Relaxed structures: P-3m1 Ti2O(01-11) on C2/m TaAs2(20-1)

3 cells of Ti2O(01-11) on 2 of TaAs2(20-1), with [1-101] along [010]; the film is strained by +0.5% and −4.3% in the plane and +1.0% along its normal. The learned potential PET-MAD placed the film on the substrate, for up to three pairs of terminations. DFT then relaxed up to 6 Å on each side of the interface, with the rest of the substrate held and the rest of the film rigid, and the same atoms of each slab alone.

The interface (24 As, 18 O, 12 Ta and 36 Ti atoms), relaxed in r2SCAN+rVV10:
90
Lattice="-6.8122 0 0 -1.7031 -6.8015 0 0 0 40.32" pbc="T T F"
As -5.108 -0.664 7.31
As -1.702 -0.664 7.31
As -5.108 -4.424 7.514
As -1.702 -4.424 7.514
Ta -6.815 -2.541 8.196
Ta -3.409 -2.541 8.196
Ta -5.11 -6.531 9.228
Ta -1.704 -6.531 9.228
As -6.814 -4.592 9.832
As -3.408 -4.592 9.832
As -5.108 -1.692 10.093
As -1.702 -1.692 10.093
As -5.109 -6.798 11.955
As -1.703 -6.798 11.955
As -6.812 -3.907 12.174
As -3.406 -3.907 12.174
Ta -5.109 -1.956 12.775
Ta -1.703 -1.956 12.775
Ta -6.812 -5.959 13.877
Ta -3.406 -5.959 13.877
As -5.109 -4.008 14.477
As -1.703 -4.008 14.477
As -6.818 -1.114 14.684
As -3.409 -1.101 14.707
As -6.828 -6.242 16.594
As -3.424 -6.237 16.568
As -1.701 -3.37 16.848
As -5.11 -3.339 16.805
Ta -6.837 -1.4 17.368
Ta -3.414 -1.401 17.423
Ta -5.152 -5.36 18.466
Ta -1.703 -5.406 18.583
As -6.8 -3.423 19.242
As -1.731 -0.5 19.217
As -3.418 -3.515 19.332
As -5.171 -0.649 19.314
Ti -3.435 -1.589 21.212
Ti -6.907 -6.124 21.425
Ti -4.675 -4.334 21.393
Ti -1.752 -3.884 21.367
Ti -6.291 -2.106 21.541
Ti -2.897 -6.614 21.583
O -4.913 -6.376 21.747
O -6.619 -4.172 21.834
O -1.485 -1.896 21.754
Ti -5.177 -6.636 23.717
Ti -1.772 -2.101 23.716
O -4.799 -4.543 23.828
Ti -6.878 -4.367 23.78
Ti -4.429 -2.469 23.812
O -6.485 -2.266 23.764
O -1.392 -0.002 23.763
Ti -2.755 -4.722 23.866
Ti -6.155 -0.202 23.9
O -2.983 -4.948 26.049
Ti -5.042 -4.755 25.971
O -4.687 -2.68 26.047
Ti -6.74 -2.484 25.965
Ti -1.635 -0.218 25.955
O -6.39 -0.412 26.051
Ti -7.726 -5.146 26.188
Ti -2.617 -2.879 26.188
Ti -4.32 -0.612 26.188
Ti -3.252 -5.142 28.222
Ti -4.955 -2.874 28.222
Ti -6.659 -0.607 28.222
O -8.001 -5.337 28.338
O -2.892 -3.07 28.338
O -4.595 -0.802 28.338
Ti -5.935 -5.524 28.457
Ti -0.826 -3.256 28.457
Ti -2.529 -0.989 28.457
Ti -1.427 -5.527 30.471
Ti -3.13 -3.259 30.471
Ti -4.833 -0.992 30.471
O -6.194 -5.74 30.58
O -1.085 -3.473 30.58
O -2.788 -1.206 30.58
Ti -4.136 -5.942 30.736
Ti -5.839 -3.675 30.736
Ti -0.73 -1.408 30.736
Ti -6.32 -5.855 32.672
Ti -1.211 -3.588 32.672
Ti -2.914 -1.321 32.672
Ti -2.286 -6.318 32.898
Ti -3.989 -4.051 32.898
Ti -5.692 -1.784 32.898
O -4.279 -6.062 33.024
O -5.982 -3.795 33.024
O -0.873 -1.528 33.024

The strained slab of P-3m1 Ti2O(01-11) alone (18 O and 36 Ti atoms), relaxed in r2SCAN+rVV10:
54
Lattice="-6.8122 0 0 -1.7031 -6.8015 0 0 0 25.6" pbc="T T F"
O -5.033 -6.486 6.971
O -6.736 -4.219 6.972
O -1.627 -1.952 6.972
Ti -7.053 -6.244 7.074
Ti -1.943 -3.977 7.074
Ti -3.646 -1.71 7.074
Ti -3.015 -6.719 7.342
Ti -4.718 -4.452 7.342
Ti -6.422 -2.184 7.342
Ti -5.192 -6.633 9.256
Ti -6.895 -4.367 9.256
Ti -1.786 -2.099 9.256
O -4.841 -4.57 9.423
O -6.544 -2.303 9.423
O -1.435 -0.035 9.423
Ti -2.767 -4.756 9.531
Ti -4.47 -2.489 9.531
Ti -6.173 -0.222 9.531
Ti -5.089 -4.78 11.542
Ti -6.792 -2.513 11.542
Ti -1.683 -0.246 11.542
O -3.023 -4.966 11.666
O -4.726 -2.699 11.666
O -6.429 -0.432 11.666
Ti -7.762 -5.161 11.782
Ti -2.652 -2.894 11.782
Ti -4.355 -0.626 11.782
Ti -3.288 -5.157 13.816
Ti -4.991 -2.889 13.816
Ti -6.694 -0.622 13.816
O -8.036 -5.351 13.932
O -2.927 -3.084 13.932
O -4.63 -0.817 13.932
Ti -5.97 -5.538 14.051
Ti -0.861 -3.271 14.051
Ti -2.564 -1.004 14.051
Ti -1.462 -5.542 16.064
Ti -3.165 -3.274 16.064
Ti -4.868 -1.007 16.064
O -6.23 -5.755 16.174
O -1.121 -3.488 16.174
O -2.824 -1.221 16.174
Ti -4.172 -5.957 16.33
Ti -5.875 -3.69 16.33
Ti -0.766 -1.423 16.33
Ti -6.355 -5.87 18.266
Ti -1.246 -3.603 18.266
Ti -2.949 -1.336 18.266
Ti -2.321 -6.333 18.492
Ti -4.024 -4.066 18.492
Ti -5.727 -1.799 18.492
O -4.314 -6.077 18.618
O -6.018 -3.81 18.618
O -0.908 -1.542 18.618
